Relaxed surfaces of HfV2Sr3O9 (P-3m1)

Miller indices refer to the conventional cell with roughly a = 5.5 Å, c = 6.8 Å. A slab's termination, or an adsorbate's site, needn't be the most stable one. Unless it was free, the lattice is the bulk crystal's, which may come from another functional.

A (10-10) slab (3 Hf, 27 O, 9 Sr and 6 V atoms, net moment 6 μB), relaxed in r2SCAN with the first 17 atoms held:
45
Lattice="5.5535 0 0 0 6.8119 0 0 0 29.8284" pbc="T T F"
O 1.388 3.406 12.509
O 4.165 3.406 12.509
Sr 2.777 1.149 13.311
O 0 1.201 13.255
V 2.777 4.46 13.311
O 1.437 5.611 14.085
O 4.116 5.611 14.085
Hf 0 0 14.914
Sr 0 3.406 14.914
O 2.777 3.406 14.914
O 1.437 1.201 15.744
O 4.116 1.201 15.744
V 2.777 2.352 16.517
Sr 2.777 5.663 16.517
O 0 5.611 16.574
O 1.388 3.406 17.319
O 4.165 3.406 17.319
O 0.09 3.752 7.37
Sr 5.513 1.483 8.452
O 2.975 1.532 8.551
V 5.451 4.701 8.698
O 3.889 5.42 8.899
O 1.063 5.962 8.998
Hf 2.773 0.144 9.926
O 0.019 3.576 10.036
Sr 2.791 3.397 10.277
O 4.322 1.094 10.853
O 1.412 1.261 10.884
O 2.748 5.609 11.621
V 0.019 2.357 11.753
Sr 0.019 5.759 11.853
Sr 0.019 1.053 17.976
V 0.019 4.455 18.076
O 2.748 1.203 18.207
O 1.412 5.551 18.944
O 4.322 5.718 18.976
Sr 2.791 3.415 19.552
O 0.019 3.236 19.792
Hf 2.773 6.667 19.902
O 1.063 0.85 20.831
O 3.889 1.392 20.929
V 5.451 2.111 21.13
O 2.975 5.279 21.278
Sr 5.513 5.329 21.377
O 0.09 3.06 22.459

A (10-10) slab (3 Hf, 27 O, 9 Sr and 6 V atoms, net moment 6 μB), relaxed in r2SCAN with the first 15 atoms held:
45
Lattice="5.5535 0 0 0 6.8119 0 0 0 29.083" pbc="T T F"
O 1.388 3.406 12.509
O 4.165 3.406 12.509
Sr 2.777 1.149 13.311
O 0 1.201 13.255
V 2.777 4.46 13.311
O 1.437 5.611 14.085
O 4.116 5.611 14.085
Hf 0 0 14.914
Sr 0 3.406 14.914
O 2.777 3.406 14.914
O 1.437 1.201 15.744
O 4.116 1.201 15.744
V 2.777 2.352 16.517
Sr 2.777 5.663 16.517
O 0 5.611 16.574
O 1.263 3.593 7.809
O 4.29 3.593 7.809
Sr 0 1.195 8.356
O 2.777 1.319 8.575
V 0 4.306 8.61
O 1.235 5.73 9.284
O 4.319 5.73 9.284
Sr 2.777 3.407 9.826
Hf 2.777 6.786 9.925
O 0 3.378 10.152
O 1.328 1.22 11.022
O 4.225 1.22 11.022
Sr 0 5.588 11.641
V 0 2.209 11.704
O 2.777 5.614 11.821
O 1.387 3.422 17.369
O 4.166 3.422 17.369
Sr 0 1.07 17.959
V 0 4.488 18.09
O 2.777 1.217 18.243
O 1.309 5.673 18.939
O 4.245 5.673 18.939
Sr 2.777 3.435 19.553
O 0 3.404 19.906
Hf 2.777 6.689 19.914
O 1.362 0.997 21.001
O 4.191 0.997 21.001
V 0 2.115 21.105
O 2.777 5.206 21.248
Sr 0 5.587 21.231

A (01-12) slab (4 Hf, 36 O, 12 Sr and 8 V atoms, net moment 8 μB), relaxed in r2SCAN with the first 22 atoms held:
60
Lattice="5.5535 0 0 0 11.7867 0 0 0 26.5182" pbc="T T F"
O 1.34 5.296 11.369
O 4.214 5.296 11.369
Hf 2.777 3.925 11.869
Sr 0 9.818 11.869
O 2.777 9.818 11.869
O 1.34 2.554 12.37
O 4.214 2.554 12.37
O 0 7.19 12.71
Sr 2.777 7.206 12.785
V 0 1.257 12.863
O 1.388 11.781 13.259
O 4.165 11.781 13.259
Sr 0 4.569 13.734
V 2.777 10.518 13.656
O 2.777 4.585 13.809
O 1.437 9.221 14.148
O 4.116 9.221 14.148
O 0 1.957 14.649
Sr 2.777 1.957 14.649
Hf 0 7.85 14.649
O 1.437 6.479 15.15
O 4.116 6.479 15.15
O 2.811 4.005 7.367
V 2.762 2.582 8.228
O 2.766 8.315 8.327
O 4.168 1.505 8.506
O 1.299 1.568 8.452
Sr 0.007 8.469 8.483
Hf 0 0.101 9.094
O 0.012 6.011 9.148
Sr 2.779 5.918 9.152
O 4.184 10.442 9.427
O 1.399 10.47 9.409
O 2.761 3.311 9.915
V 2.78 9.126 9.868
Sr -0.001 3.339 10.101
O 1.356 7.927 10.515
O 4.182 7.906 10.512
O 0.007 0.671 10.927
V 0 6.584 10.863
Sr 2.781 0.524 11.026
Sr 0.004 11.251 15.492
O 2.784 11.104 15.591
V 2.776 5.191 15.655
O 4.133 3.848 16.004
O 1.405 3.869 16.006
Sr 2.776 8.435 16.418
O 5.538 8.464 16.603
V 0.003 2.648 16.65
O 1.407 1.333 17.091
O 4.176 1.305 17.109
O 2.789 5.764 17.37
Sr 0.002 5.856 17.367
Hf 2.777 11.674 17.424
Sr 2.784 3.305 18.035
O 1.391 10.27 18.012
O 4.076 10.206 18.067
O 5.543 3.459 18.191
V 5.539 9.192 18.29
O 0.034 7.77 19.151

A (01-11) slab (3 Hf, 27 O, 9 Sr and 6 V atoms, net moment 6 μB), relaxed in r2SCAN with the first 15 atoms held:
45
Lattice="5.5535 0 0 -2.7768 8.3387 0 0 0 25.3533" pbc="T T F"
V 0 5.62 11.629
O 1.34 1.314 11.691
O 4.214 1.314 11.691
Hf 2.777 2.774 11.676
O -1.34 4.234 11.661
O 1.34 4.234 11.661
O -1.388 6.943 11.676
O 1.388 6.943 11.676
V 2.777 8.266 11.723
Sr 0 2.76 13.648
O 0 5.572 13.557
Sr 2.777 5.562 13.633
Sr 0 8.33 13.641
O 2.777 8.33 13.641
O 2.777 2.75 13.724
O 1.445 1.472 7.718
O 4.108 1.472 7.718
Hf 2.777 8.327 7.74
V 2.777 2.829 7.824
O -1.379 4.177 7.819
O 1.379 4.177 7.819
O -1.323 6.854 7.756
O 1.323 6.854 7.756
V 0 5.494 7.92
Sr 0 2.762 9.606
O 2.777 2.773 9.643
Sr 2.777 5.562 9.622
Sr 0 8.334 9.605
O 0 5.571 9.725
O 2.777 8.317 9.69
V 0 0.054 15.576
O 1.378 1.358 15.584
O 4.175 1.358 15.584
O -1.442 7 15.596
O 1.442 7 15.596
V 2.777 2.712 15.699
O 1.432 4.098 15.67
O 4.122 4.098 15.67
Hf 0 5.54 15.657
Sr 0 2.648 17.351
Sr 2.777 5.696 17.398
Sr 0 8.331 17.36
O 0 0.045 17.534
O 2.777 2.635 17.52
O 0 5.669 17.695

A (10-12) slab (4 Hf, 36 O, 12 Sr and 8 V atoms, net moment 8 μB), relaxed in r2SCAN with the first 24 atoms held:
60
Lattice="5.5535 0 0 0 11.7867 0 0 0 26.6582" pbc="T T F"
O 0 1.98 11.939
Sr 2.777 1.98 11.939
V 0 3.898 11.873
O 0 5.825 11.918
Sr 2.777 5.901 11.928
Hf 0 7.874 11.939
V 0 0.063 12.006
Sr 2.777 9.846 11.951
O 0 9.922 11.961
O 1.388 0.018 13.329
O 4.165 0.018 13.329
O 1.34 3.932 13.259
O 4.214 3.932 13.259
O 1.437 7.891 13.399
O 4.116 7.891 13.399
O 2.777 1.9 14.698
Sr 0 1.976 14.708
Hf 2.777 3.949 14.719
Sr 0 5.921 14.73
O 2.777 5.997 14.74
Sr 0 9.842 14.719
O 2.777 9.842 14.719
V 2.777 11.759 14.652
V 2.777 7.925 14.786
O 1.427 7.776 8.02
O 4.673 0.044 8.082
O 4.422 3.954 8.119
O 2.617 2.128 8.969
Hf 3.03 0.066 9.095
O 2.805 9.809 9.099
V 3.108 3.973 9.189
O 2.749 5.747 9.18
Sr 0.15 5.86 9.163
V 2.649 7.902 9.165
Sr 0.109 9.89 9.165
Sr 0.118 1.99 9.251
O 4.393 7.83 10.129
O 1.279 0.026 10.42
O 1.259 3.95 10.47
O 4.061 0.106 10.725
O 4.042 3.849 10.661
O 1.658 7.862 10.689
O 1.284 11.716 15.933
O 4.435 3.961 15.969
O 1.265 7.974 15.997
O 4.056 0.009 16.238
O 4.036 7.873 16.188
O 1.617 3.992 16.529
Sr 2.895 9.833 17.408
Sr 2.886 1.933 17.493
V 5.426 3.921 17.493
Sr 2.926 5.962 17.495
O 5.526 6.076 17.478
V 0.332 7.85 17.469
O 0.028 2.014 17.56
Hf 0.253 11.757 17.563
O 5.394 9.694 17.69
O 1.645 7.868 18.539
O 4.204 4.046 18.638
O 1.897 11.778 18.577
